Relaxed structures from a DFT study of N on O's site in amorphous In-Zn oxide (In:Zn = 1:1)

They can include metastable forms and reference structures, such as a clean host or a free molecule. Learned potentials proposed many of the starting structures, and made any amorphous part.

A periodic cell (In36NO89Zn36, charge +1), relaxed in r2SCAN:
162
Lattice="12.7732 0 0 0 12.7732 0 0 0 12.7732" pbc="T T T"
O 10.675 9.11 0.122
O 5.134 8.823 0.188
O 2.004 0.296 0.319
O 7.163 0.988 0.406
O 4.316 3.088 0.378
Zn 3.508 11.845 0.394
Zn 6.573 11.897 0.414
O 0.97 7.738 0.52
Zn 1.853 9.428 0.514
In 0.208 11.98 0.689
Zn 9.594 7.173 0.844
Zn 0.049 2.435 1.076
O 3.212 5.833 1.088
Zn 9.045 1.152 1.179
Zn 5.59 1.814 1.175
O 6.189 5.63 1.213
O 8.015 8.201 1.235
In 9.155 10.045 1.158
Zn 7.332 4.027 1.394
Zn 12.099 8.576 1.37
O 11.633 3.872 1.451
O 3.132 10.343 1.572
O 9.01 3.081 1.733
O 9.299 12.113 1.681
O 4.396 0.394 1.767
O 1.749 3.238 1.818
O 0.37 10.228 1.784
O 12.329 0.737 1.857
Zn 4.668 4.631 1.98
Zn 1.997 6.98 2.083
O 11.076 7.08 2.07
In 2.563 1.306 2.165
In 5.001 9.587 2.211
Zn 6.927 7.006 2.445
O 6.506 11.187 2.377
Zn 12.002 5.404 2.521
O 5.992 3.105 2.612
O 5.282 7.784 3.1
O 0.903 5.9 3.329
O 9.473 9.655 3.311
Zn 5.078 12.265 3.335
In 1.963 10.447 3.413
In 10.146 3.179 3.545
In 8.489 11.564 3.489
O 8.205 6.181 3.574
O 2.213 8.274 3.603
O 1.807 12.675 3.583
In 1.966 4.149 3.78
O 3.958 4.885 3.82
In 10.028 7.105 3.936
O 4.074 10.671 3.899
In 12.466 0.184 3.952
O 2.953 2.255 4.076
O 10.876 5.02 4.183
O 11.822 2.143 4.31
In 4.945 2.825 4.354
O 10.575 12.15 4.37
In 4.083 6.984 4.592
O 11.709 8.188 4.563
O 0.254 10.88 4.719
O 8.848 2.103 4.803
In 11.027 10.115 4.772
O 4.97 0.649 4.864
In 0.778 7.394 5.023
Zn 7.776 5.883 5.442
O 8.069 11.952 5.407
In 2.697 0.736 5.567
Zn 9.649 0.544 5.663
O 1.246 3.867 5.668
O 5.847 6.367 5.703
Zn 4.274 10.532 5.771
Zn 7.609 2.834 6.04
O 2.525 6.6 5.975
O 9.53 6.691 5.99
Zn 6.331 12.631 5.967
O 4.254 8.63 6.149
In 12.49 2.646 6.242
O 5.519 3.146 6.244
Zn 10.887 5.3 6.221
O 0.62 0.777 6.396
O 2.743 11.564 6.477
O 5.967 10.799 6.598
Zn 0.888 10.869 6.567
O 10.024 9.892 6.66
Zn 8.022 10.409 6.745
O 12.568 6.247 6.763
Zn 5.964 8.039 6.755
O 0.962 8.875 6.787
O 7.676 4.563 6.863
O 10.897 3.585 7.109
O 7.086 1.228 7.168
In 5.437 4.982 7.26
In 1.597 5.164 7.254
Zn 9.524 8.056 7.305
O 3.383 1.478 7.441
O 10.246 0.203 7.477
O 7.616 8.502 7.549
In 2.859 8.422 7.635
O 3.444 4.605 8.137
Zn 10.732 11.107 8.053
In 5.351 1.829 8.182
In 12.63 7.809 8.206
O 12.702 11.197 8.238
Zn 0.21 0.44 8.342
Zn 3.096 12.199 8.324
O 5.229 6.89 8.447
In 8.482 0.537 8.518
O 0.909 3.458 8.458
Zn 5.835 10.859 8.523
O 7.815 11.329 8.498
Zn 2.705 2.755 8.719
Zn 10.581 2.807 8.828
Zn 7.825 4.114 8.76
O 1.814 6.905 8.82
O 10.681 7.558 8.825
O 4.915 12.513 8.845
O 5.861 3.779 9.02
O 2.949 9.986 9.059
O 8.731 2.5 9.336
O 8.264 5.822 9.523
In 7.03 7.657 9.463
O 11.871 1.486 9.59
In 3.694 6.073 9.648
O 1.72 12.734 9.635
Zn 10.195 5.827 9.721
O 5.977 9.572 9.945
O 10.387 10.691 9.961
In 0.998 10.728 10.079
O 10.931 4.115 10.342
O 0.049 8.674 10.261
O 6.204 1.55 10.388
O 3.522 2.07 10.421
In 0.14 3.596 10.369
In 8.257 10.679 10.411
O 8.803 0.015 10.596
Zn 4.784 0.302 10.696
O 8.527 8.604 10.681
In 10.657 8.703 10.794
In 10.867 0.145 10.867
In 4.169 9.677 11.011
In 5.255 3.313 11.134
O 3.349 7.637 11.123
Zn 1.97 1.071 11.236
In 1.257 7.246 11.247
In 8.03 1.857 11.349
O 4.116 5.022 11.347
O 1.246 5.199 11.263
O 6.423 6.921 11.377
Zn 7.815 5.58 11.492
O 10.693 6.548 11.489
O 12.428 11.791 11.534
O 2.284 10.413 11.719
O 4.953 11.649 11.933
O 0.934 2.595 12.009
O 7.283 3.747 12.058
O 10.057 1.77 12.255
N 9.616 5.838 12.285
Zn 7.067 8.614 12.308
O 7.736 10.556 12.438
In 10.277 3.859 12.654
In 2.484 4.126 12.668
In 4.756 6.71 12.651

A periodic cell (In36NO89Zn36, charge +1), relaxed in HSE06:
162
Lattice="12.7732 0 0 0 12.7732 0 0 0 12.7732" pbc="T T T"
O 10.67 9.11 0.106
O 5.109 8.809 0.212
O 2.009 0.311 0.317
O 7.166 0.996 0.409
O 4.341 3.113 0.35
Zn 3.517 11.868 0.418
Zn 6.592 11.894 0.43
O 0.975 7.758 0.519
Zn 1.844 9.456 0.534
In 0.228 11.999 0.667
Zn 9.589 7.177 0.852
Zn 0.08 2.456 1.048
O 3.226 5.84 1.071
In 9.166 10.047 1.145
Zn 9.048 1.165 1.183
Zn 5.578 1.817 1.172
O 6.205 5.636 1.22
O 8.015 8.22 1.234
O 11.749 3.967 1.252
Zn 7.349 4.013 1.402
Zn 12.093 8.579 1.35
O 3.128 10.367 1.585
O 9.246 12.109 1.687
O 4.374 0.42 1.79
O 12.346 0.752 1.826
O 9.062 3.092 1.773
O 1.787 3.228 1.825
O 0.354 10.261 1.765
Zn 4.687 4.628 1.97
Zn 1.984 6.966 2.073
O 11.066 7.09 2.085
In 2.538 1.297 2.192
In 4.97 9.573 2.227
Zn 6.927 7.024 2.449
O 6.47 11.167 2.382
Zn 11.99 5.387 2.481
O 5.999 3.092 2.617
O 5.274 7.794 3.135
O 0.894 5.878 3.308
O 9.474 9.67 3.289
Zn 5.04 12.247 3.339
In 1.937 10.452 3.411
In 8.455 11.528 3.481
In 10.079 3.161 3.631
O 8.203 6.213 3.6
O 2.155 8.3 3.569
O 1.77 12.677 3.588
In 1.984 4.159 3.783
O 3.969 4.864 3.804
In 12.43 0.168 3.903
In 10.044 7.068 3.948
O 4.041 10.654 3.912
O 2.944 2.244 4.099
O 10.873 4.989 4.158
O 11.775 2.109 4.301
In 4.936 2.798 4.344
O 10.561 12.133 4.353
In 4.103 6.951 4.608
O 11.691 8.178 4.585
O 0.226 10.879 4.71
O 8.809 2.078 4.843
In 11.007 10.105 4.764
O 4.965 0.633 4.868
In 0.774 7.398 4.993
O 8.044 11.919 5.389
Zn 7.777 5.896 5.467
In 2.689 0.735 5.587
O 1.225 3.862 5.65
Zn 9.623 0.493 5.661
O 5.839 6.356 5.725
Zn 4.268 10.506 5.778
O 2.497 6.551 5.871
O 9.55 6.669 6
Zn 6.32 12.612 5.983
Zn 7.569 2.813 6.073
In 12.488 2.629 6.2
O 5.516 3.136 6.221
Zn 10.921 5.296 6.225
O 4.219 8.603 6.197
O 0.635 0.798 6.42
O 2.735 11.565 6.479
O 5.951 10.784 6.622
Zn 0.873 10.874 6.556
O 10.017 9.891 6.651
O 12.591 6.245 6.761
Zn 5.935 8.01 6.806
O 0.95 8.87 6.785
Zn 8.008 10.399 6.769
O 7.663 4.553 6.872
O 10.928 3.571 7.094
O 7.066 1.202 7.199
In 1.616 5.165 7.216
In 5.45 4.954 7.263
Zn 9.524 8.054 7.3
O 3.392 1.482 7.444
O 10.214 0.183 7.479
O 7.611 8.488 7.559
In 2.825 8.492 7.665
O 3.458 4.63 8.108
Zn 10.736 11.101 8.054
In 5.341 1.805 8.201
In 12.645 7.787 8.202
O 12.708 11.202 8.241
Zn 3.093 12.186 8.337
Zn 0.224 0.444 8.355
In 8.48 0.536 8.533
O 0.94 3.514 8.487
O 5.281 6.841 8.473
O 7.812 11.329 8.53
Zn 5.842 10.854 8.552
Zn 2.72 2.779 8.706
Zn 10.605 2.814 8.827
Zn 7.818 4.104 8.77
O 1.853 6.925 8.773
O 10.702 7.551 8.816
O 4.911 12.508 8.858
O 5.855 3.74 9.01
O 2.928 10.022 9.076
O 8.749 2.495 9.338
O 8.256 5.811 9.536
In 7.037 7.657 9.482
O 11.878 1.491 9.585
In 3.7 6.083 9.629
O 1.721 12.731 9.65
Zn 10.182 5.833 9.721
O 5.933 9.541 9.953
O 10.405 10.659 9.957
In 0.983 10.741 10.085
O 10.963 4.129 10.335
O 0.061 8.658 10.251
O 6.223 1.549 10.404
O 3.557 2.068 10.398
In 0.175 3.674 10.378
In 8.311 10.683 10.419
O 8.839 0.021 10.599
Zn 4.814 0.292 10.705
O 8.532 8.614 10.667
In 10.66 8.688 10.783
In 10.883 0.2 10.874
In 4.158 9.679 11.034
In 5.263 3.313 11.123
O 3.358 7.64 11.105
Zn 1.995 1.098 11.223
O 4.137 5.031 11.318
O 1.285 5.247 11.265
In 1.283 7.28 11.262
In 8.034 1.855 11.353
O 6.434 6.939 11.396
Zn 7.81 5.584 11.505
O 10.663 6.548 11.487
O 12.406 11.811 11.535
O 2.265 10.395 11.712
O 0.989 2.637 11.974
O 4.948 11.647 11.954
O 7.293 3.738 12.064
O 10.045 1.799 12.253
N 9.616 5.849 12.28
Zn 7.052 8.636 12.316
O 7.751 10.562 12.426
In 10.288 3.883 12.613
In 4.766 6.702 12.637
In 2.508 4.143 12.665

A periodic cell (In36NO89Zn36, net moment 1 μB), relaxed in r2SCAN:
162
Lattice="12.7732 0 0 0 12.7732 0 0 0 12.7732" pbc="T T T"
O 10.909 9.505 0.059
O 5.071 8.85 0.222
Zn 9.811 6.912 0.302
O 1.995 0.306 0.352
N 8.856 5.177 0.425
Zn 3.509 11.863 0.376
Zn 6.574 11.886 0.444
O 7.231 0.948 0.453
O 4.27 3.08 0.479
Zn 1.838 9.451 0.462
O 0.901 7.8 0.593
In 0.158 11.986 0.654
O 11.937 4.111 0.987
O 6.052 5.789 1.046
O 8.231 8.024 1.035
Zn 0.038 2.424 1.082
O 3.093 5.814 1.09
In 9.201 9.923 1.094
Zn 9.141 1.026 1.249
Zn 5.765 1.955 1.197
Zn 12.033 8.63 1.423
O 3.111 10.367 1.558
O 4.515 0.457 1.729
O 9.289 11.959 1.694
O 12.223 0.746 1.819
O 1.718 3.213 1.845
O 0.374 10.284 1.807
Zn 4.757 4.613 1.867
O 10.977 7.023 1.87
O 9.283 2.813 1.986
Zn 7.859 4.336 2.005
In 2.679 1.36 2.126
Zn 1.945 6.988 2.091
In 4.945 9.59 2.243
Zn 6.964 7.029 2.268
Zn 11.979 5.364 2.417
O 6.489 11.143 2.396
O 6.232 3.258 2.627
O 5.454 7.862 3.185
O 0.86 5.869 3.305
O 9.419 9.483 3.312
Zn 5.095 12.301 3.318
O 8.103 5.909 3.441
In 1.952 10.489 3.386
In 8.434 11.405 3.47
O 2.247 8.297 3.56
O 1.813 12.751 3.561
O 4.04 4.903 3.726
In 9.928 7.093 3.712
In 10.167 3.057 3.828
In 2.035 4.18 3.762
In 12.453 0.156 3.902
O 4.052 10.725 3.896
O 3.088 2.3 4.045
O 10.857 5.004 4.074
In 5.08 2.889 4.328
O 11.728 8.156 4.288
O 10.558 12.081 4.333
O 11.888 2.086 4.426
In 4.153 6.968 4.555
In 11.033 10.044 4.732
O 0.246 10.896 4.694
O 5.057 0.687 4.845
In 0.776 7.402 4.944
O 8.838 2.078 5.055
Zn 7.737 5.84 5.431
O 8.07 11.851 5.394
In 2.728 0.788 5.524
O 1.304 3.826 5.647
Zn 9.625 0.412 5.678
O 5.853 6.347 5.749
O 2.531 6.554 5.838
O 9.484 6.732 5.787
Zn 4.283 10.519 5.758
Zn 6.358 12.602 5.969
Zn 10.893 5.35 6.106
O 4.252 8.612 6.141
Zn 7.63 2.9 6.259
O 5.571 3.208 6.253
In 12.563 2.643 6.359
O 2.763 11.593 6.429
O 0.685 0.772 6.459
Zn 0.898 10.922 6.538
O 12.553 6.283 6.642
O 10.047 9.819 6.632
O 5.971 10.759 6.598
O 0.941 8.899 6.704
Zn 5.922 8.003 6.849
Zn 8.022 10.337 6.769
O 7.709 4.663 7.034
O 10.927 3.663 7.088
O 7.07 1.189 7.201
In 1.601 5.191 7.185
Zn 9.513 7.961 7.265
O 3.407 1.51 7.418
In 5.408 5.002 7.357
O 10.24 0.151 7.489
In 2.827 8.445 7.597
O 7.62 8.417 7.595
Zn 10.745 11.071 8.001
In 12.603 7.821 8.136
In 5.355 1.808 8.211
O 3.399 4.621 8.175
O 12.709 11.211 8.209
Zn 3.079 12.268 8.26
Zn 0.171 0.45 8.372
O 0.866 3.464 8.419
In 8.484 0.516 8.535
O 5.167 6.882 8.532
Zn 5.818 10.823 8.522
O 7.81 11.292 8.489
O 1.762 6.903 8.644
Zn 2.682 2.773 8.697
Zn 10.516 2.961 8.829
O 10.667 7.537 8.789
O 4.892 12.475 8.819
O 5.839 3.75 9.042
Zn 7.795 4.193 8.983
O 2.975 9.987 9.03
O 8.722 2.497 9.344
In 7.067 7.596 9.537
O 11.81 1.565 9.561
O 1.727 12.76 9.595
In 3.468 6.108 9.721
O 8.279 5.8 9.914
O 10.376 10.796 9.924
O 5.99 9.561 9.97
In 1.054 10.746 10.036
Zn 10.187 6.014 10.102
O 0.11 8.771 10.137
O 6.173 1.484 10.36
O 3.497 2.045 10.391
In 0.096 3.568 10.36
In 8.209 10.651 10.419
O 10.888 4.183 10.499
O 8.747 12.76 10.599
Zn 4.795 0.218 10.679
O 8.621 8.6 10.69
In 10.835 0.149 10.823
In 10.764 8.895 10.762
In 4.13 9.635 10.991
In 5.152 3.266 11.114
O 1.282 5.207 11.099
Zn 1.96 1.039 11.24
O 3.121 7.667 11.172
In 7.98 1.811 11.374
O 4.05 5.005 11.361
O 6.288 7.004 11.391
In 0.726 7.15 11.394
O 12.502 11.928 11.457
O 11.187 6.94 11.56
O 2.302 10.499 11.717
O 7.09 3.633 11.908
O 4.966 11.613 11.945
O 0.973 2.592 11.974
Zn 7.369 5.532 11.969
O 10.029 1.676 12.253
Zn 6.996 8.616 12.348
O 7.698 10.505 12.455
In 4.543 6.785 12.625
In 10.262 3.731 12.664
In 2.419 4.135 12.679

A periodic cell (In36NO89Zn36, net moment 1 μB), relaxed in HSE06:
162
Lattice="12.7732 0 0 0 12.7732 0 0 0 12.7732" pbc="T T T"
O 10.865 9.46 0.051
O 5.038 8.846 0.242
Zn 9.808 6.945 0.295
O 2.003 0.336 0.355
O 7.21 0.953 0.434
O 4.307 3.115 0.42
N 8.877 5.156 0.44
Zn 3.514 11.891 0.409
Zn 1.83 9.478 0.484
Zn 6.587 11.876 0.456
O 0.901 7.82 0.574
In 0.192 12.015 0.644
O 11.919 4.089 0.987
O 6.052 5.802 1.03
O 8.213 8.038 1.026
Zn 0.083 2.445 1.07
O 3.102 5.831 1.059
In 9.188 9.924 1.09
Zn 5.739 1.951 1.191
Zn 9.099 1.032 1.25
Zn 12.027 8.631 1.397
O 3.103 10.394 1.576
O 9.216 11.954 1.699
O 4.476 0.489 1.764
O 12.262 0.757 1.814
Zn 4.775 4.608 1.845
O 0.357 10.315 1.787
O 1.76 3.219 1.853
O 10.967 7.022 1.879
O 9.276 2.8 2.026
Zn 7.871 4.309 2.037
Zn 1.93 6.98 2.071
In 2.636 1.348 2.18
Zn 6.959 7.03 2.267
In 4.91 9.574 2.259
Zn 11.965 5.354 2.405
O 6.45 11.12 2.4
O 6.22 3.236 2.629
O 5.425 7.851 3.193
O 0.853 5.852 3.27
O 9.408 9.486 3.301
Zn 5.053 12.278 3.323
O 8.107 5.917 3.441
In 1.922 10.488 3.386
O 2.168 8.333 3.518
In 8.402 11.37 3.47
O 1.789 12.741 3.586
O 4.059 4.87 3.698
In 9.941 7.06 3.722
In 10.172 3.031 3.848
In 2.053 4.206 3.782
In 12.425 0.132 3.874
O 4.021 10.696 3.909
O 3.066 2.292 4.082
O 10.854 4.974 4.074
In 5.063 2.86 4.315
O 11.705 8.146 4.32
O 10.541 12.058 4.313
O 11.864 2.032 4.454
In 4.185 6.916 4.565
In 11.009 10.033 4.729
O 0.216 10.897 4.693
O 5.042 0.666 4.849
In 0.775 7.401 4.91
O 8.846 2.074 5.071
Zn 7.749 5.842 5.444
O 8.046 11.829 5.38
In 2.73 0.781 5.556
O 1.281 3.823 5.637
Zn 9.61 0.385 5.663
O 2.502 6.448 5.669
O 5.859 6.342 5.759
O 9.499 6.718 5.79
Zn 4.272 10.482 5.763
Zn 6.343 12.585 5.982
Zn 10.923 5.343 6.108
O 5.584 3.203 6.215
O 4.201 8.569 6.196
Zn 7.617 2.877 6.263
In 12.57 2.632 6.35
O 2.759 11.587 6.448
O 0.715 0.796 6.508
Zn 0.879 10.941 6.533
O 12.585 6.285 6.634
O 10.045 9.825 6.628
O 5.95 10.741 6.614
O 0.939 8.9 6.7
Zn 8.008 10.331 6.785
Zn 5.895 7.976 6.893
O 7.705 4.646 7.034
O 10.965 3.658 7.098
In 1.631 5.201 7.145
O 7.056 1.17 7.216
In 5.442 4.971 7.346
Zn 9.515 7.968 7.259
O 3.43 1.515 7.427
O 10.214 0.142 7.483
O 7.618 8.414 7.597
In 2.79 8.566 7.652
Zn 10.753 11.078 8.002
O 3.423 4.655 8.134
In 12.623 7.801 8.122
In 5.359 1.785 8.235
O 12.718 11.22 8.224
Zn 3.077 12.267 8.287
Zn 0.197 0.458 8.403
O 0.896 3.507 8.44
In 8.483 0.515 8.535
O 5.247 6.833 8.547
Zn 5.825 10.822 8.544
O 7.806 11.294 8.508
O 1.82 6.931 8.585
Zn 2.708 2.809 8.68
Zn 10.537 2.947 8.836
O 10.698 7.532 8.768
O 4.893 12.472 8.835
O 5.84 3.723 9.024
Zn 7.797 4.191 8.995
O 2.962 10.054 9.069
O 8.734 2.49 9.335
In 7.091 7.597 9.548
O 11.819 1.563 9.578
O 1.73 12.764 9.632
In 3.517 6.139 9.678
O 8.29 5.806 9.908
O 10.389 10.79 9.926
O 5.959 9.547 9.983
Zn 10.193 6.017 10.097
O 0.126 8.764 10.121
In 1.036 10.767 10.064
O 6.186 1.487 10.36
O 3.525 2.068 10.373
In 0.123 3.616 10.36
In 8.248 10.655 10.417
O 10.912 4.182 10.506
O 8.769 12.766 10.591
Zn 4.833 0.21 10.691
O 8.641 8.614 10.657
In 10.774 8.889 10.742
In 10.837 0.169 10.827
In 4.123 9.65 11.021
In 5.171 3.284 11.097
O 1.276 5.24 11.121
O 3.148 7.678 11.133
Zn 2 1.085 11.24
O 4.058 5.023 11.315
In 7.98 1.81 11.364
O 6.301 7.033 11.398
In 0.731 7.169 11.394
O 11.192 6.95 11.546
O 12.463 11.913 11.477
O 2.288 10.499 11.725
O 7.118 3.644 11.863
O 1.005 2.636 11.959
Zn 7.348 5.541 11.992
O 4.957 11.619 11.972
O 10.009 1.686 12.256
Zn 6.968 8.644 12.352
O 7.706 10.509 12.435
In 10.274 3.727 12.642
In 4.545 6.788 12.597
In 2.453 4.153 12.664

A periodic cell (In36NO89Zn36, charge -1), relaxed in r2SCAN:
162
Lattice="12.7732 0 0 0 12.7732 0 0 0 12.7732" pbc="T T T"
O 10.929 9.582 0.035
O 5.103 8.85 0.194
O 2.035 0.326 0.325
O 7.266 0.924 0.446
N 8.845 5.169 0.411
Zn 9.813 6.815 0.41
Zn 1.862 9.46 0.429
Zn 3.553 11.883 0.369
Zn 6.577 11.889 0.442
O 0.905 7.827 0.58
In 0.198 12.018 0.623
O 4.073 3.025 0.739
O 11.941 4.162 0.932
Zn 5.842 2.083 1.078
Zn 12.746 2.444 1.107
O 3.054 5.849 1.087
O 5.977 5.823 1.083
O 8.228 8.039 1.068
In 9.203 9.917 1.078
Zn 9.186 1.016 1.224
Zn 12.044 8.695 1.387
O 3.145 10.361 1.525
O 4.6 0.446 1.653
O 9.324 11.948 1.682
O 12.171 0.742 1.775
O 0.41 10.319 1.78
O 1.601 3.245 1.888
Zn 4.72 4.629 1.905
O 11.042 7.109 1.914
In 2.807 1.496 2.001
O 9.331 2.78 1.997
Zn 7.957 4.344 2.009
Zn 1.922 7.019 2.102
In 4.982 9.594 2.216
Zn 6.965 7.027 2.28
Zn 11.982 5.389 2.393
O 6.525 11.133 2.392
O 6.282 3.297 2.615
O 5.465 7.886 3.201
O 0.854 5.894 3.327
O 9.456 9.495 3.321
Zn 5.117 12.321 3.266
In 1.983 10.528 3.353
O 1.844 0.024 3.481
O 8.125 5.949 3.453
In 8.466 11.412 3.454
O 2.252 8.319 3.571
In 9.947 7.133 3.729
In 10.206 3.06 3.826
In 2.02 4.186 3.767
O 4.019 4.936 3.751
In 12.484 0.175 3.854
O 4.076 10.746 3.864
O 3.124 2.321 3.996
O 10.87 5.019 4.063
In 5.112 2.888 4.285
O 10.591 12.11 4.342
O 11.952 2.115 4.387
O 11.72 8.169 4.398
In 4.143 6.996 4.55
In 11.05 10.075 4.749
O 0.275 10.916 4.664
O 5.081 0.689 4.812
O 8.872 2.065 5.032
In 0.785 7.419 4.963
In 2.726 0.785 5.444
Zn 7.74 5.858 5.409
O 8.099 11.842 5.379
Zn 9.636 0.407 5.697
O 1.338 3.82 5.664
O 5.848 6.364 5.742
Zn 4.289 10.522 5.727
O 9.49 6.739 5.803
O 2.541 6.578 5.876
Zn 6.376 12.576 5.92
Zn 10.896 5.358 6.1
O 4.259 8.627 6.133
Zn 7.636 2.888 6.196
O 5.548 3.202 6.227
In 12.576 2.642 6.346
O 0.685 0.768 6.44
O 2.764 11.598 6.375
Zn 0.903 10.921 6.519
O 10.045 9.834 6.642
O 5.991 10.741 6.556
O 12.556 6.279 6.661
O 0.957 8.905 6.715
Zn 5.929 8.015 6.843
Zn 8.036 10.337 6.769
O 7.699 4.641 6.952
O 7.094 1.181 7.135
O 10.926 3.651 7.059
In 1.595 5.195 7.199
In 5.38 5.012 7.322
Zn 9.51 7.963 7.283
O 3.39 1.502 7.354
O 10.206 0.163 7.522
In 2.846 8.412 7.598
O 7.617 8.423 7.601
Zn 10.729 11.083 8.017
In 5.352 1.787 8.094
In 12.605 7.838 8.142
O 3.392 4.601 8.193
O 12.701 11.211 8.188
Zn 3.058 12.267 8.209
Zn 0.153 0.449 8.354
O 0.858 3.455 8.412
O 5.121 6.874 8.522
Zn 5.812 10.786 8.482
O 7.791 11.297 8.489
In 8.432 0.534 8.561
Zn 2.661 2.74 8.645
O 1.753 6.896 8.656
O 4.88 12.446 8.725
Zn 10.522 2.969 8.818
O 10.675 7.581 8.803
Zn 7.826 4.199 8.884
O 5.861 3.741 8.966
O 2.974 9.979 9.009
O 8.723 2.521 9.356
O 11.809 1.569 9.549
In 7.056 7.552 9.54
O 1.726 12.765 9.556
O 8.307 5.819 9.732
In 3.435 6.084 9.752
O 5.984 9.534 9.938
O 10.362 10.802 9.933
In 1.059 10.747 10.015
Zn 10.159 6.033 10.125
O 0.108 8.784 10.146
O 6.227 1.436 10.192
O 3.502 2 10.336
In 0.098 3.564 10.361
In 8.19 10.649 10.418
O 10.905 4.206 10.454
Zn 4.868 0.171 10.59
O 8.733 12.765 10.61
O 8.599 8.595 10.698
In 10.822 0.16 10.82
In 10.746 8.898 10.771
In 5.11 3.24 10.927
In 4.141 9.633 10.977
O 1.282 5.22 11.088
Zn 1.952 1.029 11.216
O 3.144 7.665 11.168
In 7.945 1.828 11.376
O 4.017 4.939 11.39
O 6.296 6.917 11.391
In 0.65 7.136 11.408
O 12.526 11.972 11.425
O 11.186 6.95 11.575
O 2.313 10.515 11.691
O 4.98 11.609 11.895
O 0.98 2.592 11.967
O 6.799 3.462 12.078
Zn 7.264 5.407 12.142
O 10.024 1.699 12.221
Zn 7.036 8.553 12.331
O 7.687 10.493 12.449
In 10.235 3.774 12.629
In 4.528 6.792 12.62
In 2.365 4.158 12.723

A periodic cell (In36NO89Zn36, charge -1), relaxed in HSE06:
162
Lattice="12.7732 0 0 0 12.7732 0 0 0 12.7732" pbc="T T T"
O 10.896 9.546 0.033
O 5.098 8.847 0.216
O 2.045 0.346 0.321
O 7.244 0.929 0.426
N 8.852 5.156 0.422
Zn 9.782 6.827 0.444
Zn 1.856 9.471 0.433
Zn 3.557 11.894 0.392
Zn 6.584 11.879 0.447
O 0.898 7.837 0.57
In 0.231 12.04 0.613
O 4.066 3.035 0.733
O 11.918 4.147 0.935
Zn 5.823 2.078 1.084
Zn 12.769 2.459 1.101
O 5.97 5.832 1.084
O 3.061 5.867 1.057
O 8.21 8.062 1.075
In 9.193 9.926 1.071
Zn 9.148 1.026 1.221
Zn 12.035 8.701 1.38
O 3.141 10.368 1.532
O 4.575 0.463 1.675
O 9.265 11.948 1.687
O 12.198 0.744 1.764
O 0.404 10.343 1.758
O 1.616 3.255 1.895
Zn 4.722 4.628 1.899
O 11.035 7.111 1.934
In 2.795 1.507 2.015
O 9.319 2.766 2.042
Zn 7.975 4.333 2.029
Zn 1.912 7.009 2.092
In 4.958 9.58 2.226
Zn 6.954 7.032 2.288
Zn 11.966 5.379 2.395
O 6.497 11.113 2.393
O 6.266 3.285 2.623
O 5.433 7.881 3.214
O 0.848 5.883 3.311
O 9.457 9.505 3.313
In 1.963 10.527 3.346
Zn 5.081 12.3 3.268
O 1.833 0.021 3.489
O 8.132 5.972 3.46
O 2.19 8.345 3.543
In 8.44 11.383 3.452
O 4.014 4.923 3.74
In 9.959 7.114 3.748
In 12.475 0.162 3.827
In 10.218 3.035 3.844
In 2.024 4.197 3.775
O 4.051 10.721 3.869
O 3.108 2.313 4.012
O 10.863 4.994 4.07
In 5.094 2.864 4.276
O 10.595 12.1 4.328
O 11.956 2.086 4.394
O 11.704 8.169 4.421
In 4.158 6.964 4.567
In 11.036 10.075 4.746
O 0.26 10.918 4.658
O 5.072 0.673 4.808
In 0.778 7.423 4.939
O 8.895 2.063 5.054
Zn 7.749 5.867 5.419
O 8.089 11.825 5.363
In 2.726 0.775 5.457
Zn 9.633 0.382 5.689
O 1.331 3.83 5.66
O 5.846 6.355 5.748
Zn 4.285 10.497 5.727
O 2.514 6.545 5.784
O 9.505 6.729 5.813
Zn 6.374 12.567 5.92
Zn 10.919 5.352 6.108
Zn 7.625 2.865 6.192
O 5.562 3.189 6.195
O 4.231 8.602 6.182
In 12.592 2.641 6.331
O 2.759 11.595 6.381
O 0.71 0.792 6.476
Zn 0.887 10.938 6.514
O 10.047 9.844 6.637
O 5.98 10.736 6.561
O 12.578 6.282 6.666
O 0.935 8.909 6.716
Zn 8.027 10.334 6.78
O 7.694 4.625 6.94
Zn 5.909 7.982 6.888
O 7.089 1.163 7.145
O 10.967 3.642 7.067
In 1.622 5.211 7.175
In 5.41 4.98 7.306
Zn 9.514 7.974 7.281
O 3.41 1.508 7.35
O 10.188 0.157 7.523
O 7.617 8.425 7.604
In 2.802 8.501 7.616
Zn 10.735 11.091 8.021
In 5.356 1.76 8.098
In 12.621 7.819 8.145
O 3.415 4.635 8.162
O 12.709 11.218 8.202
Zn 3.055 12.248 8.226
Zn 0.179 0.454 8.379
O 0.888 3.493 8.432
O 5.21 6.82 8.535
Zn 5.822 10.79 8.492
O 7.791 11.303 8.504
In 8.435 0.536 8.562
Zn 2.687 2.768 8.621
O 1.804 6.92 8.614
O 4.877 12.443 8.732
Zn 10.544 2.954 8.823
O 10.698 7.58 8.795
O 5.863 3.706 8.94
Zn 7.83 4.193 8.875
O 2.95 10.026 9.02
O 8.736 2.517 9.349
O 11.822 1.567 9.568
In 7.076 7.548 9.551
O 1.732 12.76 9.585
O 8.316 5.82 9.704
In 3.489 6.122 9.716
O 5.962 9.524 9.939
O 10.368 10.792 9.935
In 1.043 10.753 10.035
Zn 10.158 6.027 10.113
O 6.242 1.427 10.182
O 0.111 8.763 10.152
O 3.527 2.013 10.32
In 0.121 3.598 10.36
In 8.22 10.656 10.412
O 10.929 4.206 10.458
O 8.758 0 10.601
Zn 4.888 0.169 10.592
O 8.604 8.607 10.678
In 10.826 0.185 10.829
In 10.739 8.895 10.761
In 5.12 3.254 10.894
In 4.146 9.645 10.993
O 1.259 5.25 11.117
O 3.231 7.679 11.127
Zn 1.985 1.066 11.213
O 4.013 4.942 11.348
In 7.939 1.824 11.365
O 6.324 6.923 11.402
In 0.562 7.118 11.441
O 12.491 11.956 11.443
O 11.157 6.954 11.574
O 2.308 10.506 11.686
O 4.971 11.614 11.908
O 1.009 2.627 11.954
O 6.797 3.461 12.037
O 10 1.72 12.222
Zn 7.26 5.397 12.169
Zn 7.026 8.571 12.329
O 7.699 10.502 12.428
In 10.234 3.784 12.615
In 4.544 6.794 12.6
In 2.389 4.176 12.711
